Relaxed structures from a DFT study of interstitial H near the interface of pseudomorphic Al0.5Ga0.5N on GaN(0001)

They can include metastable forms and reference structures, such as a clean host or a free molecule. Learned potentials proposed many of the starting structures, and made any amorphous part.

A periodic cell (Al80Ga240HN320, net moment 1 μB), relaxed in HSE06:
641
Lattice="12.7344 11.0283 0 -12.7344 11.0283 0 0 0 25.6158" pbc="T T T"
N 0.001 1.838 0.724
N -4.78 4.595 0.679
N -1.592 4.596 0.723
N 1.59 4.594 0.678
N 4.778 4.597 0.724
N -6.37 7.351 0.681
N -3.183 7.354 0.724
N -0.003 7.352 0.678
N 3.186 7.354 0.724
N 6.364 7.351 0.681
N -11.141 10.111 0.726
N -7.961 10.108 0.681
N -4.774 10.111 0.726
N -1.596 10.109 0.679
N 1.594 10.112 0.723
N 4.772 10.108 0.681
N 7.96 10.11 0.726
N 11.14 10.108 0.681
N -9.553 12.864 0.679
N -6.366 12.868 0.725
N -3.187 12.866 0.681
N 0.001 12.868 0.725
N 3.181 12.866 0.681
N 6.368 12.868 0.725
N 9.548 12.864 0.679
N -4.778 15.623 0.681
N -1.591 15.625 0.726
N 1.589 15.623 0.681
N 4.776 15.625 0.725
N -3.182 18.382 0.726
N -0.003 18.38 0.681
N 3.185 18.382 0.726
Ga -3.191 3.672 1.329
Ga 0.004 3.679 1.343
Ga 3.18 3.672 1.33
Ga -4.781 6.431 1.333
Ga -1.588 6.437 1.343
Ga 1.587 6.431 1.329
Ga 4.779 6.436 1.347
Ga -9.547 9.194 1.347
Ga -6.373 9.187 1.334
Ga -3.179 9.193 1.347
Ga -0.006 9.19 1.33
Ga 3.188 9.193 1.347
Ga 6.361 9.188 1.334
Ga 9.555 9.194 1.347
Ga -7.964 11.944 1.333
Ga -1.598 11.945 1.333
Ga 4.769 11.945 1.334
Ga 11.137 11.945 1.334
Ga -11.138 11.951 1.347
Ga -4.771 11.95 1.347
Ga 1.596 11.951 1.347
Ga 7.963 11.95 1.347
Ga -6.363 14.707 1.347
Ga -3.189 14.702 1.334
Ga 0.004 14.708 1.347
Ga 3.178 14.702 1.334
Ga 6.371 14.707 1.347
Ga -4.781 17.459 1.334
Ga -1.588 17.465 1.347
Ga 1.586 17.459 1.334
Ga 4.78 17.465 1.347
Ga -0.006 20.216 1.334
N -3.191 3.672 3.289
N 0.001 3.677 3.297
N 3.186 3.672 3.289
N -4.778 6.432 3.295
N -1.591 6.435 3.297
N 1.59 6.433 3.289
N 4.776 6.434 3.303
N -9.55 9.192 3.304
N -6.369 9.189 3.295
N -3.182 9.191 3.303
N -0.003 9.195 3.289
N 3.184 9.191 3.303
N 6.364 9.189 3.295
N 9.552 9.192 3.304
N -11.142 11.949 3.304
N -7.961 11.945 3.295
N -4.774 11.948 3.304
N -1.595 11.948 3.295
N 1.593 11.95 3.303
N 4.772 11.946 3.295
N 7.959 11.948 3.303
N 11.14 11.947 3.295
N -6.365 14.705 3.303
N -3.186 14.704 3.295
N 0.001 14.706 3.303
N 3.18 14.704 3.295
N 6.367 14.705 3.303
N -4.778 17.461 3.295
N -1.591 17.463 3.304
N 1.589 17.461 3.295
N 4.777 17.463 3.304
N -0.003 20.218 3.295
Ga -0.002 1.839 3.93
Ga -4.777 4.595 3.933
Ga -1.598 4.592 3.918
Ga 1.596 4.594 3.921
Ga 4.775 4.594 3.929
Ga -6.367 7.353 3.934
Ga -3.184 7.351 3.93
Ga 0 7.357 3.921
Ga 3.181 7.351 3.93
Ga 6.367 7.353 3.934
Ga -11.144 10.109 3.931
Ga -7.958 10.109 3.934
Ga -4.777 10.109 3.931
Ga -1.592 10.112 3.933
Ga 1.59 10.111 3.929
Ga 4.775 10.11 3.934
Ga 7.956 10.108 3.931
Ga 11.143 10.11 3.935
Ga -9.55 12.866 3.933
Ga -6.369 12.866 3.931
Ga -3.184 12.868 3.934
Ga -0.002 12.867 3.931
Ga 3.184 12.868 3.934
Ga 6.365 12.866 3.931
Ga 9.55 12.866 3.933
Ga -4.775 15.624 3.934
Ga -1.594 15.624 3.931
Ga 1.592 15.625 3.934
Ga 4.773 15.623 3.931
Ga -3.186 18.38 3.931
Ga 0 18.382 3.934
Ga 3.182 18.38 3.931
N -0.001 1.84 5.892
N -4.781 4.595 5.892
N -1.613 4.584 5.87
N 1.61 4.584 5.872
N 4.778 4.595 5.89
N -6.367 7.352 5.893
N -3.183 7.351 5.892
N -0.001 7.374 5.872
N 3.18 7.351 5.892
N 6.365 7.352 5.893
N -11.144 10.11 5.891
N -7.959 10.108 5.893
N -4.776 10.109 5.891
N -1.595 10.114 5.892
N 1.592 10.114 5.89
N 4.774 10.109 5.893
N 7.956 10.107 5.891
N 11.142 10.11 5.893
N -9.549 12.863 5.892
N -6.368 12.866 5.891
N -3.185 12.868 5.892
N -0.001 12.867 5.891
N 3.183 12.868 5.892
N 6.365 12.866 5.891
N 9.547 12.863 5.892
N -4.775 15.624 5.892
N -1.593 15.624 5.891
N 1.591 15.624 5.892
N 4.772 15.624 5.891
N -3.185 18.381 5.891
N -0.001 18.381 5.893
N 3.182 18.381 5.891
Ga -3.192 3.672 6.521
Ga -0.002 3.684 6.518
Ga 3.19 3.672 6.522
Ga -4.775 6.433 6.525
Ga -1.587 6.429 6.518
Ga 1.584 6.43 6.519
Ga 4.773 6.433 6.524
Ga -9.552 9.19 6.524
Ga -6.367 9.19 6.525
Ga -3.184 9.19 6.524
Ga -0.001 9.199 6.521
Ga 3.181 9.19 6.524
Ga 6.365 9.19 6.525
Ga 9.549 9.19 6.524
Ga -11.144 11.948 6.525
Ga -7.958 11.945 6.525
Ga -4.776 11.947 6.524
Ga 1.591 11.95 6.525
Ga 4.774 11.948 6.525
Ga 7.956 11.945 6.525
Ga 11.142 11.949 6.525
Ga -1.593 11.95 6.525
Ga -6.366 14.704 6.524
Ga -3.184 14.706 6.525
Ga -0.002 14.705 6.525
Ga 3.182 14.706 6.525
Ga 6.363 14.704 6.524
Ga -4.776 17.462 6.525
Ga -1.593 17.462 6.524
Ga 1.591 17.462 6.525
Ga 4.774 17.462 6.524
Ga -0.001 20.219 6.525
H -0.003 5.513 7.429
N -3.186 3.675 8.482
N -0.002 3.657 8.503
N 3.184 3.675 8.482
N -4.782 6.434 8.484
N -1.61 6.443 8.503
N 1.607 6.443 8.501
N 4.779 6.434 8.486
N -9.551 9.188 8.485
N -6.369 9.191 8.483
N -3.188 9.194 8.486
N -0.001 9.192 8.482
N 3.185 9.194 8.486
N 6.366 9.191 8.483
N 9.548 9.188 8.485
N -11.142 11.942 8.486
N -7.96 11.947 8.483
N -4.778 11.949 8.485
N -1.593 11.948 8.483
N 1.59 11.948 8.485
N 4.775 11.95 8.483
N 7.957 11.947 8.485
N 11.139 11.943 8.484
N -6.369 14.705 8.485
N -3.184 14.705 8.483
N -0.002 14.704 8.485
N 3.182 14.705 8.483
N 6.365 14.705 8.485
N -4.775 17.461 8.482
N -1.593 17.461 8.485
N 1.59 17.461 8.483
N 4.772 17.461 8.485
N -0.001 20.218 8.483
Ga -0.003 1.82 9.127
Ga -4.777 4.596 9.116
Ga -1.6 4.591 9.127
Ga 1.597 4.593 9.124
Ga 4.774 4.595 9.119
Ga -6.371 7.353 9.116
Ga -3.202 7.361 9.127
Ga 0 7.359 9.124
Ga 3.196 7.36 9.126
Ga 6.37 7.353 9.116
Ga -11.144 10.105 9.119
Ga -7.96 10.11 9.116
Ga -4.78 10.112 9.119
Ga -1.593 10.111 9.116
Ga 1.59 10.11 9.119
Ga 4.777 10.113 9.116
Ga 7.957 10.108 9.119
Ga 11.141 10.107 9.116
Ga -9.551 12.866 9.116
Ga -6.37 12.866 9.118
Ga -3.184 12.868 9.116
Ga -0.002 12.866 9.118
Ga 3.183 12.868 9.116
Ga 6.365 12.866 9.118
Ga 9.55 12.866 9.116
Ga -4.775 15.624 9.116
Ga -1.594 15.623 9.118
Ga 1.591 15.624 9.116
Ga 4.772 15.623 9.118
Ga -3.185 18.379 9.118
Ga 0 18.38 9.116
Ga 3.18 18.379 9.118
N -0.004 1.832 11.085
N -4.775 4.597 11.074
N -1.597 4.593 11.084
N 1.593 4.596 11.078
N 4.771 4.594 11.079
N -6.368 7.354 11.074
N -3.192 7.353 11.085
N 0.001 7.355 11.078
N 3.184 7.353 11.085
N 6.369 7.354 11.074
N -11.146 10.107 11.079
N -7.959 10.11 11.073
N -4.78 10.109 11.079
N -1.592 10.111 11.074
N 1.588 10.108 11.079
N 4.777 10.112 11.074
N 7.955 10.108 11.079
N 11.143 10.109 11.074
N -9.551 12.867 11.074
N -6.372 12.865 11.079
N -3.183 12.868 11.073
N -0.004 12.865 11.079
N 3.185 12.868 11.073
N 6.364 12.865 11.079
N 9.552 12.867 11.074
N -4.775 15.625 11.073
N -1.596 15.622 11.079
N 1.592 15.624 11.073
N 4.771 15.622 11.079
N -3.187 18.378 11.079
N 0.001 18.381 11.073
N 3.179 18.378 11.079
Ga -3.189 3.674 11.719
Ga 0 3.675 11.707
Ga 3.181 3.674 11.719
Ga -4.782 6.432 11.719
Ga -1.593 6.436 11.707
Ga 1.59 6.433 11.718
Ga 4.778 6.434 11.708
Ga -9.55 9.191 11.706
Ga -6.371 9.189 11.717
Ga -3.184 9.194 11.709
Ga -0.004 9.191 11.719
Ga 3.185 9.194 11.709
Ga 6.364 9.189 11.717
Ga 9.551 9.191 11.706
Ga -11.141 11.946 11.709
Ga -7.963 11.946 11.716
Ga -4.776 11.949 11.706
Ga -1.596 11.946 11.716
Ga 1.592 11.949 11.705
Ga 4.772 11.947 11.716
Ga 7.959 11.948 11.706
Ga 11.137 11.944 11.719
Ga -6.367 14.706 11.706
Ga -3.187 14.703 11.716
Ga 0 14.705 11.705
Ga 3.18 14.703 11.716
Ga 6.367 14.706 11.706
Ga -4.778 17.46 11.717
Ga -1.591 17.462 11.706
Ga 1.588 17.46 11.716
Ga 4.775 17.462 11.706
Ga -0.004 20.217 11.717
N -3.216 3.659 13.686
N 0.029 3.694 13.661
N 3.153 3.659 13.686
N -4.808 6.416 13.686
N 1.561 6.416 13.685
N -1.563 6.451 13.661
N 4.806 6.451 13.662
N -9.521 9.208 13.661
N -6.398 9.173 13.684
N -3.154 9.209 13.662
N -0.031 9.174 13.685
N 3.213 9.209 13.662
N 6.336 9.173 13.684
N 9.58 9.208 13.661
N -7.99 11.93 13.684
N -1.623 11.93 13.684
N 4.744 11.93 13.684
N 11.111 11.929 13.686
N -11.112 11.965 13.662
N -4.746 11.965 13.66
N 1.621 11.965 13.66
N 7.988 11.965 13.66
N -6.338 14.722 13.66
N -3.215 14.687 13.684
N 0.029 14.722 13.66
N 3.152 14.687 13.684
N 6.397 14.722 13.66
N -4.807 17.444 13.684
N 1.56 17.444 13.684
N -1.562 17.479 13.66
N 4.805 17.479 13.661
N -0.031 20.201 13.684
Ga 0.001 1.839 14.279
Al -4.778 4.594 14.267
Ga -1.59 4.597 14.279
Al 1.59 4.595 14.266
Ga 4.777 4.597 14.28
Al -6.37 7.352 14.266
Ga -3.183 7.354 14.279
Al -0.002 7.352 14.266
Ga 3.185 7.354 14.279
Al 6.365 7.352 14.266
Ga -11.141 10.11 14.28
Al -7.961 10.109 14.265
Ga -4.775 10.112 14.28
Al -1.594 10.11 14.266
Ga 1.593 10.112 14.28
Al 4.774 10.109 14.266
Ga 7.96 10.111 14.279
Al 11.14 10.108 14.266
Al -9.553 12.866 14.267
Ga -6.366 12.868 14.279
Al -3.186 12.866 14.265
Ga 0.001 12.868 14.278
Al 3.181 12.866 14.265
Ga 6.369 12.868 14.279
Al 9.548 12.866 14.267
Al -4.778 15.623 14.265
Ga -1.59 15.625 14.278
Al 1.59 15.623 14.265
Ga 4.777 15.625 14.279
Ga -3.182 18.382 14.279
Al -0.002 18.38 14.265
Ga 3.185 18.382 14.279
N 0.028 1.855 16.237
N -4.809 4.577 16.163
N -1.564 4.612 16.237
N 1.558 4.577 16.162
N 4.803 4.612 16.238
N -6.401 7.334 16.162
N -0.033 7.334 16.162
N 6.334 7.334 16.162
N -3.156 7.369 16.237
N 3.211 7.369 16.237
N -11.115 10.126 16.238
N -7.992 10.091 16.162
N -4.748 10.126 16.238
N -1.625 10.091 16.162
N 1.619 10.126 16.238
N 4.742 10.091 16.162
N 7.987 10.126 16.237
N 11.109 10.091 16.162
N -9.584 12.848 16.163
N -3.217 12.848 16.162
N 3.15 12.848 16.162
N 9.517 12.848 16.163
N -6.339 12.883 16.237
N 0.028 12.883 16.237
N 6.395 12.883 16.237
N -4.809 15.605 16.162
N -1.564 15.64 16.237
N 1.558 15.605 16.162
N 4.803 15.64 16.237
N -3.156 18.397 16.237
N -0.033 18.362 16.162
N 3.211 18.397 16.237
Ga -3.194 3.671 16.806
Al 0.004 3.679 16.801
Ga 3.173 3.671 16.806
Ga -4.786 6.428 16.805
Al -1.588 6.437 16.801
Ga 1.582 6.428 16.805
Al 4.78 6.437 16.801
Al -9.546 9.193 16.801
Ga -6.378 9.185 16.806
Al -3.179 9.194 16.801
Ga -0.01 9.185 16.805
Al 3.188 9.194 16.801
Ga 6.357 9.185 16.806
Al 9.555 9.193 16.801
Ga -7.969 11.942 16.805
Ga -1.602 11.942 16.805
Ga 4.765 11.942 16.805
Ga 11.132 11.942 16.806
Al -11.138 11.95 16.801
Al -4.771 11.951 16.801
Al 1.596 11.951 16.801
Al 7.963 11.95 16.801
Al -6.363 14.708 16.801
Ga -3.194 14.699 16.805
Al 0.004 14.708 16.801
Ga 3.173 14.699 16.805
Al 6.371 14.708 16.801
Ga -4.785 17.456 16.805
Al -1.587 17.465 16.801
Ga 1.582 17.456 16.805
Al 4.779 17.465 16.801
Ga -0.01 20.213 16.806
N 0.033 3.696 18.695
N -1.559 6.453 18.695
N 4.809 6.453 18.695
N -9.517 9.21 18.695
N -3.15 9.21 18.695
N 3.217 9.21 18.695
N 9.584 9.21 18.696
N -11.109 11.967 18.695
N -4.742 11.967 18.695
N 1.625 11.967 18.695
N 7.992 11.967 18.696
N -6.334 14.724 18.695
N 0.033 14.724 18.695
N 6.4 14.724 18.695
N -1.558 17.481 18.695
N 4.809 17.481 18.695
N -3.216 3.658 18.765
N 3.151 3.658 18.765
N -4.808 6.415 18.765
N 1.559 6.415 18.764
N -6.4 9.172 18.765
N -0.032 9.172 18.764
N 6.335 9.172 18.765
N -7.991 11.929 18.765
N -1.624 11.93 18.765
N 4.743 11.929 18.765
N 11.11 11.929 18.765
N -3.216 14.687 18.764
N 3.151 14.687 18.764
N -4.808 17.444 18.765
N 1.559 17.444 18.765
N -0.032 20.2 18.765
Ga 0.008 1.843 19.334
Al -4.782 4.592 19.333
Ga -1.584 4.6 19.334
Al 1.585 4.592 19.333
Ga 4.783 4.6 19.334
Al -6.374 7.349 19.333
Al -0.007 7.349 19.333
Al 6.361 7.349 19.333
Ga -3.176 7.357 19.334
Ga 3.191 7.357 19.334
Ga -11.135 10.114 19.334
Al -7.966 10.106 19.333
Ga -4.768 10.115 19.334
Al -1.598 10.106 19.333
Ga 1.599 10.115 19.334
Al 4.769 10.106 19.333
Ga 7.966 10.114 19.334
Al 11.136 10.106 19.333
Al -9.557 12.863 19.333
Ga -6.36 12.871 19.334
Al -3.19 12.863 19.333
Ga 0.008 12.872 19.334
Al 3.177 12.863 19.333
Ga 6.375 12.871 19.334
Al 9.544 12.863 19.333
Al -4.782 15.62 19.333
Ga -1.584 15.629 19.334
Al 1.585 15.62 19.333
Ga 4.783 15.629 19.334
Ga -3.176 18.386 19.334
Al -0.006 18.377 19.333
Ga 3.191 18.386 19.334
N -4.811 4.575 21.226
N 1.556 4.575 21.225
N -6.403 7.332 21.226
N -0.036 7.332 21.225
N 6.332 7.332 21.226
N -7.995 10.089 21.226
N -1.628 10.09 21.225
N 4.74 10.089 21.226
N 11.107 10.089 21.226
N -9.586 12.846 21.226
N -3.219 12.847 21.226
N 3.148 12.847 21.226
N 9.515 12.846 21.226
N -4.811 15.604 21.226
N 1.556 15.604 21.226
N -0.036 18.361 21.226
N 0.03 1.856 21.295
N -1.562 4.613 21.295
N 4.805 4.613 21.295
N -3.154 7.37 21.295
N 3.213 7.37 21.295
N -11.113 10.127 21.295
N -4.746 10.127 21.295
N 1.622 10.127 21.295
N 7.989 10.127 21.295
N -6.337 12.884 21.295
N 0.03 12.884 21.295
N 6.397 12.884 21.295
N -1.562 15.641 21.295
N 4.805 15.641 21.295
N -3.154 18.398 21.295
N 3.213 18.398 21.295
Ga -3.195 3.67 21.863
Al 0.005 3.679 21.864
Ga 3.173 3.671 21.863
Ga -4.786 6.428 21.863
Al -1.587 6.437 21.864
Ga 1.581 6.428 21.863
Al 4.78 6.437 21.864
Al -9.546 9.194 21.865
Ga -6.378 9.185 21.863
Al -3.179 9.194 21.864
Ga -0.011 9.185 21.863
Al 3.188 9.194 21.864
Ga 6.356 9.185 21.863
Al 9.555 9.194 21.865
Ga -7.97 11.942 21.863
Ga -1.603 11.942 21.863
Ga 4.764 11.942 21.863
Ga 11.132 11.942 21.863
Al -11.138 11.95 21.864
Al -4.771 11.951 21.865
Al 1.596 11.951 21.864
Al 7.963 11.951 21.864
Al -6.362 14.708 21.864
Ga -3.194 14.699 21.863
Al 0.005 14.708 21.865
Ga 3.173 14.699 21.863
Al 6.371 14.708 21.864
Ga -4.786 17.456 21.863
Al -1.587 17.465 21.865
Ga 1.581 17.456 21.864
Al 4.78 17.465 21.865
Ga -0.011 20.213 21.863
N -3.219 3.657 23.821
N 0.035 3.696 23.759
N 3.15 3.657 23.821
N -4.81 6.414 23.821
N 1.558 6.414 23.821
N -1.557 6.454 23.759
N 4.81 6.454 23.759
N -9.516 9.211 23.76
N -6.402 9.171 23.822
N -3.149 9.211 23.759
N -0.034 9.172 23.821
N 3.219 9.211 23.759
N 6.333 9.171 23.822
N 9.585 9.211 23.76
N -7.993 11.928 23.822
N -1.626 11.929 23.821
N 4.741 11.928 23.822
N 11.108 11.928 23.821
N -11.108 11.968 23.759
N -4.741 11.968 23.76
N 1.626 11.969 23.759
N 7.993 11.968 23.759
N -6.332 14.725 23.759
N -3.218 14.685 23.822
N 0.035 14.725 23.76
N 3.149 14.685 23.822
N 6.401 14.725 23.759
N -4.81 17.442 23.822
N 1.557 17.442 23.822
N -1.557 17.482 23.76
N 4.81 17.482 23.76
N -0.034 20.199 23.822
Ga 0.005 1.841 24.387
Al -4.78 4.594 24.396
Ga -1.587 4.598 24.387
Al 1.588 4.593 24.395
Ga 4.781 4.599 24.387
Al -6.371 7.35 24.397
Ga -3.179 7.356 24.387
Al -0.004 7.351 24.395
Ga 3.189 7.356 24.387
Al 6.363 7.35 24.397
Ga -11.138 10.113 24.389
Al -7.963 10.107 24.398
Ga -4.771 10.113 24.389
Al -1.596 10.108 24.396
Ga 1.597 10.113 24.387
Al 4.771 10.108 24.397
Ga 7.964 10.113 24.389
Al 11.138 10.107 24.398
Al -9.555 12.864 24.396
Ga -6.362 12.87 24.389
Al -3.188 12.865 24.397
Ga 0.005 12.87 24.389
Al 3.179 12.865 24.397
Ga 6.372 12.87 24.389
Al 9.546 12.864 24.396
Al -4.779 15.622 24.397
Ga -1.587 15.627 24.389
Al 1.588 15.622 24.398
Ga 4.78 15.627 24.389
Ga -3.179 18.384 24.389
Al -0.004 18.379 24.398
Ga 3.188 18.384 24.389
